Relaxed point defects in Gd5Ni3 (I4/mcm)

Each is one defect in a periodic cell, named by the atoms that it adds and removes. Nearby atoms may have rearranged, and its site needn't be the most stable one. Unless it was free, the lattice is the bulk crystal's, which may come from another functional.

One interstitial H atom (Gd10HNi6, net moment 77.1 μB), relaxed in r2SCAN with the lattice free:
17
Lattice="-7.1743 0 0.0001 -7.1743 -7.1743 -0.0002 17.9359 17.9356 7.1877" pbc="T T T"
Ni -9.903 -6.318 0.036
Gd -10.765 -3.592 0.006
Ni -4.451 -0.866 0.036
Gd -7.177 -0.004 0.006
Gd -2.361 -1.234 2.14
Gd -4.82 1.225 2.14
Gd -1.224 2.362 2.075
Gd 1.218 4.803 2.075
Ni -3.59 3.583 3.6
Ni -0.003 7.17 3.6
H 3.584 7.17 3.6
Gd 2.355 5.94 5.06
Gd 4.814 8.399 5.06
Gd 8.392 9.536 5.126
Gd 5.951 11.978 5.126
Ni 11.62 13.483 7.164
Ni 9.897 15.205 7.164
